Relaxed crystal structures

KLuCl4 (P2/c), relaxed in r2SCAN+rVV10:
{"group": "P2/c", "cell": {"a": 6.997, "b": 7.442, "c": 6.88, "beta": 95.85}, "sites": [["K", "2e", 0, 0.1918, 0.25], ["Lu", "2f", 0.5, 0.6587, 0.25], ["Cl", "4g", 0.2638, 0.113, 0.6151], ["Cl", "4g", 0.293, 0.4085, 0.0391]]}

Cs2KLuCl6 (Fm-3m), relaxed in r2SCAN+rVV10:
{"group": "Fm-3m", "cell": {"a": 10.969}, "sites": [["Cs", "8c", 0.25, 0.25, 0.25], ["K", "4b", 0.5, 0.5, 0.5], ["Lu", "4a", 0, 0, 0], ["Cl", "24e", 0.2336, 0, 0]]}

Cs3LuCl6 (P21/c), relaxed in r2SCAN+rVV10:
{"group": "P2_1/n", "cell": {"a": 7.657, "b": 8.425, "c": 11.277, "beta": 91.4}, "sites": [["Lu", "2a", 0, 0, 0], ["Cs", "2d", 0, 0, 0.5], ["Cs", "4e", 0.5302, 0.9254, 0.2507], ["Cl", "4e", 0.1007, 0.0383, 0.2177], ["Cl", "4e", 0.7187, 0.1589, 0.0404], ["Cl", "4e", 0.153, 0.2632, 0.943]]}

CsLuI2Cl2 (P2/c), relaxed in r2SCAN+rVV10:
{"group": "P2/c", "cell": {"a": 8.284, "b": 9.44, "c": 6.528, "beta": 76.12}, "sites": [["Cs", "2e", 0, 0.1809, 0.25], ["Lu", "2f", 0.5, 0.6246, 0.25], ["I", "4g", 0.2709, 0.1652, 0.6634], ["Cl", "4g", 0.3243, 0.4185, 0.1309]]}

CsLuI2Cl2 (C2/c), relaxed in r2SCAN+rVV10:
{"group": "I2/a", "cell": {"a": 7.285, "b": 15.063, "c": 9.257, "beta": 76.56}, "sites": [["Lu", "4e", 0.25, 0.0841, 0], ["Cs", "4e", 0.25, 0.6838, 0], ["Cl", "8f", 0.0547, 0.1959, 0.1616], ["I", "8f", 0.5249, 0.0641, 0.1936]]}

CsLuI2Cl2 (Cmcm), relaxed in r2SCAN+rVV10:
{"group": "Cmcm", "cell": {"a": 10.09, "b": 9.26, "c": 11.414}, "sites": [["Lu", "4c", 0, 0.0543, 0.25], ["Cs", "4c", 0, 0.5748, 0.25], ["Cl", "8g", 0.1944, 0.8987, 0.25], ["I", "8f", 0, 0.2335, 0.0496]]}

Lu2I3Cl3 (R32), relaxed in r2SCAN+rVV10:
{"group": "R32", "cell": {"a": 15.634, "c": 10.311}, "sites": [["Lu", "3a", 0, 0, 0], ["Lu", "9d", 0.2457, 0, 0], ["Cl", "18f", 0.1585, 0.0713, 0.8606], ["I", "9e", 0.5122, 0, 0.5], ["I", "9e", 0.242, 0, 0.5]]}

LuYI3Cl3 (C2), relaxed in r2SCAN+rVV10:
{"group": "I2", "cell": {"a": 10.928, "b": 12.327, "c": 11.366, "beta": 87.07}, "sites": [["Lu", "4c", 0.8819, 0, 0.1315], ["Y", "4c", 0.8764, 0.7622, 0.3605], ["Cl", "4c", 0.1176, 0.0007, 0.0968], ["Cl", "4c", 0.8804, 0.9768, 0.3574], ["Cl", "4c", 0.8858, 0.7902, 0.1299], ["I", "4c", 0.8975, 0.2399, 0.1539], ["I", "4c", 0.6103, 1.0167, 0.1461], ["I", "4c", 0.1528, 0.7656, 0.3726]]}

Lu2I3Cl3 (R32), relaxed in r2SCAN+rVV10:
{"group": "R32", "cell": {"a": 16.459, "c": 9.292}, "sites": [["Lu", "3a", 0, 0, 0], ["Lu", "9d", 0.2535, 0, 0], ["I", "18f", 0.1708, 0.0876, 0.8165], ["Cl", "9e", 0.4786, 0, 0.5], ["Cl", "9e", 0.2683, 0, 0.5]]}

Lu2I3Cl3 (R3), relaxed in r2SCAN+rVV10:
{"group": "R3", "cell": {"a": 16.329, "c": 9.535}, "sites": [["Lu", "3a", 0, 0, 0], ["Lu", "9b", 0.2467, 0.0013, -0.0183], ["Cl", "9b", 0.1512, 0.0645, 0.8481], ["I", "9b", 0.0863, 0.9152, 0.1814], ["I", "9b", 0.5061, -0.0086, 0.474], ["Cl", "9b", 0.2743, -0.0066, 0.4744]]}

Lu2I2BrCl3 (C2), relaxed in r2SCAN+rVV10:
{"group": "I2", "cell": {"a": 9.435, "b": 15.775, "c": 10.133, "beta": 110.35}, "sites": [["Lu", "2a", 0, 0, 0], ["Lu", "2a", 0, 0.2432, 0], ["Lu", "4c", 0.3733, 0.8761, 0.1203], ["Cl", "4c", 0.1138, 0.1215, 0.8973], ["Cl", "4c", 0.1312, 0.8859, 0.8998], ["Cl", "4c", 0.7573, 0.991, 0.7799], ["Br", "2b", 0, 0.4963, 0.5], ["Br", "2b", 0, 0.2562, 0.5], ["I", "4c", 0.7685, 0.7414, 0.7628], ["I", "4c", 0.3552, 0.8753, 0.6198]]}

Lu4I5Cl7 (C2), relaxed in r2SCAN+rVV10:
{"group": "I2", "cell": {"a": 9.371, "b": 15.655, "c": 10.249, "beta": 109.45}, "sites": [["Lu", "2a", 0, 0, 0], ["Lu", "2a", 0, 0.2449, 0], ["Lu", "4c", 0.3719, 0.8729, 0.1207], ["Cl", "4c", 0.1135, 0.1222, 0.8962], ["Cl", "4c", 0.1331, 0.8839, 0.9031], ["Cl", "4c", 0.7575, 0.9924, 0.7852], ["Cl", "2b", 0, 0.4784, 0.5], ["I", "2b", 0, 0.2322, 0.5], ["I", "4c", 0.7732, 0.7437, 0.7516], ["I", "4c", 0.3584, 0.8776, 0.6249]]}
